Relaxed structures from a DFT study of a free-standing (110) film of 8 cation layers cut from monoclinic (P21/c) ZrO2; with 2 H2O taken up on each face per 39 Å² cell

They can include metastable forms, forms that only their symmetry keeps from distorting, and reference structures, such as a clean host or a free molecule. Many lattices were held, and may come from another functional. Learned potentials proposed many of the starting structures, and made any amorphous part.

A film (8 H, 36 O and 16 Zr atoms), relaxed in r2SCAN+rVV10:
60
Lattice="5.2913 0 0 -0.8144 7.2829 0 0 0 31.8" pbc="T T F"
H 4.096 4.007 7.002
H 0.642 0.189 7.451
H 4.333 6.083 7.632
O 4.26 7.105 7.692
O 4.372 4.538 7.752
H 1.94 5.892 8.707
O 0.602 2.004 9.442
O 3.358 2.099 9.4
O 1.977 6.555 9.401
Zr 4.689 3.717 9.656
Zr 4.629 0.424 9.837
O 4.617 5.794 10.133
O 1.212 4.124 10.668
Zr 2.042 2.237 11.015
Zr 1.077 6.062 11.326
O 3.331 0.464 11.545
O 0.694 0.573 11.539
O 3.788 3.456 11.462
O -0.253 5.54 13.01
O 2.377 5.606 12.971
O 1.927 2.719 13.086
Zr 4.615 0.039 13.243
Zr 3.716 3.872 13.445
O 4.562 2.018 13.78
O 1.124 0.315 14.397
Zr 1.144 5.75 14.757
Zr 1.089 2.309 14.914
O 2.963 6.899 15.067
O 2.49 4.027 15.231
O -0.152 4.088 15.154
O 2.386 1.84 16.582
O 5.027 1.779 16.659
O 1.099 6.25 16.747
Zr 3.787 3.559 16.899
Zr 3.732 0.117 17.058
O 3.752 5.552 17.417
O 0.315 3.849 18.033
Zr 1.161 1.995 18.367
Zr 0.262 5.827 18.572
O 2.95 3.147 18.727
O 2.5 0.26 18.842
O 5.13 0.326 18.803
O 4.184 5.29 20.274
O 1.547 5.401 20.268
O 1.089 2.411 20.351
Zr 2.986 7.085 20.487
Zr 2.837 3.627 20.798
O 3.665 1.74 21.146
O 0.26 0.07 21.678
Zr 0.249 5.438 21.977
Zr 0.191 2.146 22.155
O 1.522 3.767 22.413
O 4.277 3.858 22.372
O 2.084 6.594 22.414
H 2.106 7.268 23.1
O 0.537 1.326 24.054
O -0.202 6.04 24.119
H -0.262 7.062 24.179
H 4.224 5.684 24.353
H 0.824 1.86 24.798

A film (8 H, 36 O and 16 Zr atoms), relaxed in r2SCAN+rVV10:
60
Lattice="5.2913 0 0 -0.8144 7.2829 0 0 0 31.7" pbc="T T F"
H 5.163 0.513 6.998
H 4.347 5.332 7.406
O 4.554 4.415 7.666
O 4.038 7.183 7.667
H 2.684 2.056 8.365
H 1.628 6.233 8.487
O 3.223 2.148 9.158
O 1.841 6.661 9.323
O 0.53 2.005 9.422
Zr 4.714 3.781 9.513
Zr 4.637 0.324 9.632
O 4.548 5.776 10.119
O 1.225 4.149 10.551
Zr 1.956 2.227 11.002
Zr 1.085 6.076 11.242
O 3.768 3.336 11.333
O 3.322 0.491 11.419
O 0.69 0.548 11.478
O -0.257 5.512 12.917
O 2.382 5.605 12.857
O 1.854 2.756 12.986
Zr 4.605 0.035 13.113
Zr 3.715 3.853 13.314
O 4.518 1.998 13.703
O 1.122 0.311 14.285
Zr 1.137 5.736 14.654
Zr 1.065 2.291 14.841
O 2.958 6.876 14.963
O 2.485 4.006 15.116
O -0.162 4.073 15.056
O 2.375 1.827 16.485
O 5.018 1.764 16.559
O 1.083 6.239 16.642
Zr 3.775 3.548 16.791
Zr 3.722 0.096 16.948
O 3.737 5.534 17.323
O 0.308 3.835 17.928
Zr 1.152 1.98 18.271
Zr 0.254 5.811 18.474
O 2.943 3.13 18.628
O 2.491 0.242 18.741
O 5.121 0.31 18.702
O 4.177 5.276 20.177
O 1.539 5.386 20.17
O 1.08 2.398 20.252
Zr 2.978 7.071 20.388
Zr 2.83 3.613 20.698
O 3.655 1.725 21.05
O 0.253 0.056 21.58
Zr 0.242 5.424 21.881
Zr 0.183 2.131 22.058
O 1.514 3.752 22.314
O 4.269 3.844 22.274
O 2.077 6.579 22.315
H 2.101 7.252 23.002
O 0.53 1.313 23.958
O -0.207 6.028 24.025
H -0.266 7.05 24.084
H 4.22 5.672 24.262
H 0.818 1.847 24.702

A film (8 H, 36 O and 16 Zr atoms), relaxed in r2SCAN+rVV10:
60
Lattice="5.2913 0 0 -0.8144 7.2829 0 0 0 31.7" pbc="T T F"
H 4.089 3.999 6.993
H 0.646 0.179 7.43
H 4.335 6.075 7.617
O 4.371 4.532 7.74
O 4.265 7.097 7.676
H 1.95 5.885 8.695
O 0.612 1.999 9.428
O 3.367 2.094 9.388
O 1.987 6.549 9.389
Zr 4.698 3.712 9.643
Zr 4.638 0.419 9.821
O 4.627 5.788 10.12
O 1.222 4.118 10.656
Zr 2.051 2.231 11.005
Zr 1.087 6.056 11.316
O 3.799 3.448 11.449
O 3.341 0.458 11.532
O 0.703 0.567 11.526
O -0.241 5.534 13.001
O 2.389 5.602 12.962
O 1.937 2.713 13.075
Zr 4.626 0.033 13.229
Zr 3.727 3.864 13.431
O 4.572 2.009 13.774
O 1.143 0.31 14.38
Zr 1.158 5.747 14.756
Zr 1.105 2.296 14.912
O -0.138 4.08 15.144
O 2.983 6.888 15.061
O 2.505 4.017 15.218
O 2.395 1.837 16.587
O 5.042 1.77 16.647
O 1.107 6.25 16.74
Zr 3.815 3.552 16.862
Zr 3.742 0.107 17.05
O 3.758 5.532 17.418
O 0.362 3.845 18
Zr 1.166 1.99 18.388
Zr 0.275 5.808 18.591
O 3.026 3.085 18.717
O 2.499 0.237 18.847
O 5.137 0.33 18.787
O 4.191 5.293 20.225
O 1.559 5.35 20.284
O 1.113 2.505 20.369
Zr 2.982 7.047 20.461
Zr 2.924 3.614 20.7
O 3.656 1.692 21.151
O 0.334 0.064 21.585
Zr 0.244 5.516 22.073
Zr 0.166 2.059 22.19
O 4.35 3.836 22.281
O 2.226 6.462 22.381
O 1.658 3.691 22.545
H 2.439 6.891 23.216
H 2.198 3.784 23.338
O 0.313 1.424 24.037
O 0.031 5.939 24.038
H 0.525 0.509 24.3
H -0.277 5.326 24.707
